Relaxed crystal structures

Tm3Pd2In3 (P-62m), relaxed in r2SCAN:
{"group": "P-62m", "cell": {"a": 7.6, "c": 3.572}, "sites": [["Tm", "3f", 0.4194, 0, 0], ["Pd", "2d", "1/3", "2/3", 0.5], ["In", "3g", 0.7666, 0, 0.5]]}

NiIn3 (P42/mnm), relaxed in r2SCAN:
{"group": "P4_2/mnm", "cell": {"a": 6.81, "c": 7.278}, "sites": [["Ni", "4f", 0.3478, 0.3478, 0], ["In", "4c", 0, 0.5, 0], ["In", "8j", 0.1558, 0.1558, 0.2594]]}

CoIn2Sn (P42/mnm), relaxed in r2SCAN:
{"group": "P4_2/mnm", "cell": {"a": 6.749, "c": 7.46}, "sites": [["Co", "4f", 0.346, 0.346, 0], ["Sn", "4c", 0, 0.5, 0], ["In", "8j", 0.1564, 0.1564, 0.2598]]}

PdIn3 (Pnma), relaxed in r2SCAN:
{"group": "Pnma", "cell": {"a": 7.338, "b": 8.482, "c": 5.552}, "sites": [["Pd", "4c", 0.8718, 0.25, 0.939], ["In", "4c", -0.0048, 0.25, 0.4171], ["In", "8d", 0.1746, 0.0483, 0.8575]]}

PdTl2In (Cmce), relaxed in r2SCAN:
{"group": "Cmce", "cell": {"a": 18.599, "b": 6.462, "c": 6.5}, "sites": [["Pd", "8d", 0.0766, 0, 0], ["In", "8f", 0, 0.1694, 0.3298], ["Tl", "16g", 0.1681, 0.3162, 0.1838]]}

RhTlInPb (C2221), relaxed in r2SCAN:
{"group": "C222_1", "cell": {"a": 18.835, "b": 6.428, "c": 6.444}, "sites": [["Rh", "4a", 0.3278, 0, 0], ["Rh", "4a", 0.1719, 0, 0], ["In", "8c", 0.2513, 0.2378, 0.2623], ["Tl", "8c", 0.4203, 0.3114, 0.1851], ["Pb", "8c", 0.0827, 0.3097, 0.1868]]}

CaPdInPb (Cmc21), relaxed in r2SCAN:
{"group": "Cmc2_1", "cell": {"a": 4.528, "b": 10.996, "c": 7.68}, "sites": [["Ca", "4a", 0, 0.0701, 0.25], ["Pd", "4a", 0, 0.7906, 0.2418], ["In", "4a", 0, 0.3503, 0.0446], ["Pb", "4a", 0, 0.3663, 0.4477]]}

CaAuTlIn (Pmma), relaxed in r2SCAN:
{"group": "Pmma", "cell": {"a": 7.763, "b": 4.602, "c": 11.028}, "sites": [["Ca", "2e", 0.25, 0, 0.0744], ["Ca", "2f", 0.25, 0.5, 0.5789], ["Au", "2e", 0.25, 0, 0.7776], ["Au", "2f", 0.25, 0.5, 0.3057], ["In", "4i", 0.0524, 0, 0.3671], ["Tl", "4j", 0.0444, 0.5, 0.8621]]}

CaAgTlIn (Pmma), relaxed in r2SCAN:
{"group": "Pmma", "cell": {"a": 7.651, "b": 4.693, "c": 11.09}, "sites": [["Ca", "2e", 0.25, 0, 0.08], ["Ca", "2f", 0.25, 0.5, 0.5803], ["Ag", "2e", 0.25, 0, 0.7835], ["Ag", "2f", 0.25, 0.5, 0.3032], ["In", "4i", 0.0535, 0, 0.3695], ["Tl", "4j", 0.0464, 0.5, 0.8628]]}

CaAgTlIn (Pnma), relaxed in r2SCAN:
{"group": "Pnma", "cell": {"a": 7.646, "b": 4.682, "c": 11.092}, "sites": [["Ca", "4c", 0.2364, 0.25, 0.1708], ["Ag", "4c", 0.2532, 0.25, 0.4572], ["Tl", "4c", 0.0529, 0.25, 0.8729], ["In", "4c", 0.452, 0.25, 0.8948]]}

CaAgTlIn (P21/m), relaxed in r2SCAN:
{"group": "P2_1/m", "cell": {"a": 7.352, "b": 4.69, "c": 6.295, "beta": 113.08}, "sites": [["Ca", "2e", 0.401, 0.25, 0.6984], ["Ag", "2e", 0.8614, 0.25, 0.1821], ["In", "2e", 0.8902, 0.25, 0.6501], ["Tl", "2e", 0.2671, 0.25, 0.1314]]}
